Relaxed surfaces of Ag2Ba3O5 (Cmcm)

Miller indices refer to the conventional cell with roughly a = 21.6 Å, b = 5.8 Å, c = 11.4 Å. A slab's termination, or an adsorbate's site, needn't be the most stable one. Unless it was free, the lattice is the bulk crystal's, which may come from another functional.

A (110) slab with O2H added as an adsorbate (16 Ag, 24 Ba, 1 H and 42 O atoms, net moment 1 μB), relaxed in r2SCAN with the first 24 atoms held:
83
Lattice="11.1481 0 0 0 11.414 0 0 0 27.0266" pbc="T T F"
Ba 0.523 5.457 6.931
Ag 11.047 0.926 7.058
O 0.675 2.9 7.318
O 9.879 10.518 7.302
O 9.711 6.991 7.507
Ag 2.678 2.717 7.72
Ba 4.745 6.099 7.727
O 5.188 8.521 7.685
Ba 4.62 11.163 7.763
Ba 7.601 8.667 8.02
O 4.631 2.605 8.302
O 2.319 6.776 8.32
O 7.192 0.028 8.488
O 7.174 5.727 8.521
O 2.444 10.128 8.566
Ba 0.212 8.807 8.819
Ag 9.194 0.066 8.917
Ba 7.11 2.815 8.91
Ag 9.146 5.749 8.977
O 0.018 5.455 9.408
O 11.102 11.365 9.755
Ag 1.998 0 10.011
Ba 11.012 2.854 9.984
Ag 1.998 5.707 10.011
Ba 3.994 8.576 10.124
O 8.723 1.279 10.454
O 8.73 4.454 10.452
O 3.988 5.759 10.46
O 3.988 11.405 10.503
O 6.553 8.636 10.74
Ba 3.752 2.866 10.874
Ag 8.594 8.603 11.212
Ba 6.58 11.406 11.247
Ba 6.568 5.766 11.254
O 1.62 1.307 11.486
O 1.617 4.487 11.546
O 10.674 8.429 11.46
O 6.244 2.908 11.573
Ba 10.441 5.749 12.206
Ba 10.415 0.033 12.321
Ag 8.262 2.878 12.253
Ag 1.462 8.584 12.277
O 3.48 8.618 12.949
O 10.157 2.67 13.142
O 8.064 7.019 13.055
O 8.081 10.233 13.063
Ba 3.148 0.078 13.285
Ag 1.095 2.881 13.313
Ba 3.167 5.666 13.332
Ba 5.964 8.606 13.655
O 3.148 2.899 13.764
O 1.005 6.987 14.047
O 5.714 5.757 14.093
O 1 10.163 14.077
O 5.776 0.101 14.169
Ba 5.695 2.852 14.416
Ag 7.697 5.713 14.536
Ba 9.852 8.469 14.495
O 9.762 5.636 14.739
Ag 7.748 11.358 14.69
O 9.718 11.019 15.195
Ag 0.568 0.012 15.573
Ag 0.548 5.752 15.562
Ba 2.61 8.56 15.584
Ba 9.487 3.051 15.77
O 7.272 4.361 15.922
O 2.538 0.071 15.977
O 2.54 5.721 16.008
O 5.101 8.793 16.226
O 7.485 0.932 16.428
Ba 2.115 2.916 16.501
Ba 4.997 0.256 16.814
O 4.534 2.814 16.785
Ba 5.138 5.338 16.904
Ag 7 8.495 16.888
O 0.009 1.226 17.065
O 11.041 4.746 17.168
O 9.036 8.474 17.229
Ag 9.835 6.52 17.437
Ba 9.283 11.04 17.702
O 6.498 7.082 18.623
O 7.551 6.221 18.99
H 8.049 6.754 19.629

A (110) slab with O2H added as an adsorbate (16 Ag, 24 Ba, 1 H and 42 O atoms, net moment 1 μB), relaxed in r2SCAN with the first 24 atoms held:
83
Lattice="11.1481 0 0 0 11.414 0 0 0 27.0266" pbc="T T F"
Ba 0.523 5.457 6.931
Ag 11.047 0.926 7.058
O 0.675 2.9 7.318
O 9.879 10.518 7.302
O 9.711 6.991 7.507
Ag 2.678 2.717 7.72
Ba 4.745 6.099 7.727
O 5.188 8.521 7.685
Ba 4.62 11.163 7.763
Ba 7.601 8.667 8.02
O 4.631 2.605 8.302
O 2.319 6.776 8.32
O 7.192 0.028 8.488
O 7.174 5.727 8.521
O 2.444 10.128 8.566
Ba 0.212 8.807 8.819
Ag 9.194 0.066 8.917
Ba 7.11 2.815 8.91
Ag 9.146 5.749 8.977
O 0.018 5.455 9.408
O 11.102 11.365 9.755
Ag 1.998 0 10.011
Ba 11.012 2.854 9.984
Ag 1.998 5.707 10.011
Ba 3.993 8.577 10.121
O 8.724 1.28 10.454
O 8.731 4.452 10.451
O 3.988 5.758 10.46
O 3.988 11.407 10.503
O 6.551 8.64 10.736
Ba 3.751 2.865 10.875
Ag 8.59 8.604 11.208
Ba 6.568 5.762 11.255
Ba 6.58 11.413 11.253
O 1.618 1.306 11.487
O 1.616 4.485 11.545
O 10.667 8.432 11.472
O 6.244 2.914 11.572
Ba 10.442 5.747 12.198
Ba 10.415 0.03 12.321
Ag 8.262 2.877 12.26
Ag 1.461 8.586 12.273
O 3.475 8.623 12.938
O 8.061 7.015 13.055
O 8.085 10.237 13.069
O 10.15 2.653 13.164
Ba 3.144 0.082 13.292
Ag 1.089 2.88 13.318
Ba 3.171 5.664 13.335
Ba 5.958 8.611 13.633
O 3.145 2.901 13.762
O 1.007 6.984 14.035
O 5.714 5.762 14.099
O 0.99 10.163 14.082
O 5.787 0.125 14.161
Ba 5.688 2.866 14.423
Ag 7.696 5.718 14.545
Ba 9.852 8.456 14.477
O 9.764 5.632 14.727
Ag 7.75 11.349 14.706
O 9.706 10.968 15.237
Ag 0.549 5.749 15.548
Ag 0.552 0.004 15.584
Ba 2.608 8.562 15.582
Ba 9.481 3.052 15.789
O 7.276 4.373 15.94
O 2.523 0.089 15.974
O 2.537 5.725 16.006
O 5.081 8.869 16.16
O 7.489 0.911 16.452
Ba 2.109 2.915 16.507
Ba 4.988 0.257 16.817
O 4.526 2.82 16.781
Ag 6.954 8.526 16.857
Ba 5.143 5.326 16.952
O 11.138 1.215 17.075
O 11.043 4.756 17.168
O 8.962 8.417 17.329
Ag 9.854 6.517 17.447
Ba 9.274 11.018 17.739
O 6.122 7.436 18.643
O 6.972 6.363 18.975
H 7.849 6.79 19.021

A (110) slab with O2H added as an adsorbate (16 Ag, 24 Ba, 1 H and 42 O atoms, net moment 1 μB), relaxed in r2SCAN with the first 24 atoms held:
83
Lattice="11.1481 0 0 0 11.414 0 0 0 27.0266" pbc="T T F"
Ba 0.523 5.457 6.931
Ag 11.047 0.926 7.058
O 0.675 2.9 7.318
O 9.879 10.518 7.302
O 9.711 6.991 7.507
Ag 2.678 2.717 7.72
Ba 4.745 6.099 7.727
O 5.188 8.521 7.685
Ba 4.62 11.163 7.763
Ba 7.601 8.667 8.02
O 4.631 2.605 8.302
O 2.319 6.776 8.32
O 7.192 0.028 8.488
O 7.174 5.727 8.521
O 2.444 10.128 8.566
Ba 0.212 8.807 8.819
Ag 9.194 0.066 8.917
Ba 7.11 2.815 8.91
Ag 9.146 5.749 8.977
O 0.018 5.455 9.408
O 11.102 11.365 9.755
Ag 1.998 0 10.011
Ba 11.012 2.854 9.984
Ag 1.998 5.707 10.011
Ba 3.993 8.577 10.122
O 8.723 1.28 10.454
O 8.73 4.452 10.45
O 3.988 5.758 10.459
O 3.988 11.407 10.503
O 6.551 8.639 10.738
Ba 3.751 2.865 10.876
Ag 8.589 8.603 11.208
Ba 6.568 5.762 11.254
Ba 6.58 11.412 11.251
O 1.619 1.306 11.487
O 1.617 4.486 11.545
O 10.665 8.432 11.472
O 6.244 2.913 11.573
Ba 10.442 5.746 12.199
Ba 10.415 0.032 12.32
Ag 8.262 2.878 12.257
Ag 1.462 8.585 12.272
O 3.476 8.621 12.94
O 8.06 7.017 13.055
O 8.083 10.236 13.067
O 10.154 2.66 13.154
Ba 3.144 0.08 13.291
Ag 1.092 2.881 13.316
Ba 3.172 5.664 13.336
Ba 5.958 8.611 13.639
O 3.147 2.9 13.762
O 1.007 6.981 14.035
O 5.715 5.765 14.106
O 0.992 10.162 14.081
O 5.784 0.12 14.164
Ba 5.69 2.86 14.423
Ag 7.697 5.719 14.545
Ba 9.852 8.461 14.474
O 9.765 5.634 14.729
Ag 7.748 11.35 14.701
O 9.708 10.984 15.224
Ag 0.547 5.749 15.55
Ag 0.555 0.008 15.58
Ba 2.605 8.559 15.584
Ba 9.484 3.051 15.78
O 7.277 4.367 15.932
O 2.525 0.088 15.976
O 2.536 5.724 16.004
O 5.076 8.851 16.18
O 7.485 0.912 16.447
Ba 2.11 2.917 16.507
Ba 4.987 0.255 16.816
O 4.526 2.826 16.784
Ba 5.147 5.335 16.943
Ag 6.957 8.512 16.863
O 11.139 1.22 17.071
O 11.036 4.76 17.172
O 8.977 8.427 17.284
Ag 9.857 6.528 17.443
Ba 9.276 11.022 17.728
O 6.198 7.399 18.678
O 7.021 6.283 18.93
H 7.915 6.67 18.994

A (110) slab (16 Ag, 24 Ba and 40 O atoms), relaxed in r2SCAN with the first 24 atoms held:
80
Lattice="11.1481 0 0 0 11.414 0 0 0 27.0266" pbc="T T F"
Ba 0.523 5.457 6.931
Ag 11.047 0.926 7.058
O 0.675 2.9 7.318
O 9.879 10.518 7.302
O 9.711 6.991 7.507
Ag 2.678 2.717 7.72
Ba 4.745 6.099 7.727
O 5.188 8.521 7.685
Ba 4.62 11.163 7.763
Ba 7.601 8.667 8.02
O 4.631 2.605 8.302
O 2.319 6.776 8.32
O 7.192 0.028 8.488
O 7.174 5.727 8.521
O 2.444 10.128 8.566
Ba 0.212 8.807 8.819
Ag 9.194 0.066 8.917
Ba 7.11 2.815 8.91
Ag 9.146 5.749 8.977
O 0.018 5.455 9.408
O 11.102 11.365 9.755
Ag 1.998 0 10.011
Ba 11.012 2.854 9.984
Ag 1.998 5.707 10.011
Ba 3.997 8.58 10.128
O 8.722 1.276 10.456
O 8.73 4.452 10.45
O 3.987 5.761 10.462
O 3.989 11.405 10.504
O 6.557 8.637 10.741
Ba 3.754 2.859 10.876
Ag 8.596 8.609 11.215
Ba 6.583 11.398 11.248
Ba 6.568 5.763 11.253
O 1.621 1.306 11.488
O 1.614 4.484 11.542
O 10.676 8.442 11.461
O 6.246 2.894 11.577
Ba 10.44 5.758 12.201
Ba 10.416 0.041 12.329
Ag 8.266 2.876 12.254
Ag 1.466 8.597 12.283
O 8.066 7.023 13.042
O 3.486 8.622 12.954
O 10.16 2.676 13.147
O 8.072 10.242 13.085
Ba 3.152 0.083 13.3
Ag 1.098 2.887 13.312
Ba 3.155 5.678 13.301
Ba 5.967 8.59 13.677
O 3.155 2.906 13.762
O 5.717 5.714 14.045
O 1.006 6.995 14.04
O 1.009 10.172 14.087
O 5.759 0.07 14.243
Ba 5.706 2.871 14.413
Ag 7.701 5.723 14.53
Ba 9.859 8.491 14.493
O 9.763 5.64 14.722
Ag 7.747 11.367 14.714
O 9.729 11.051 15.194
Ag 0.584 0.027 15.58
Ag 0.538 5.766 15.556
Ba 2.63 8.544 15.593
Ba 9.48 3.073 15.78
O 2.557 0.075 15.998
O 7.261 4.41 15.951
O 2.536 5.731 15.997
O 5.117 8.305 16.266
O 7.493 0.967 16.441
Ba 2.111 2.949 16.495
O 4.531 2.83 16.775
Ba 5.088 5.488 16.771
Ag 7.08 8.389 16.825
Ba 5.005 0.376 16.861
O 0.028 1.257 17.059
O 11.021 4.786 17.177
O 9.09 8.536 17.215
Ag 9.865 6.586 17.456
Ba 9.297 11.06 17.708
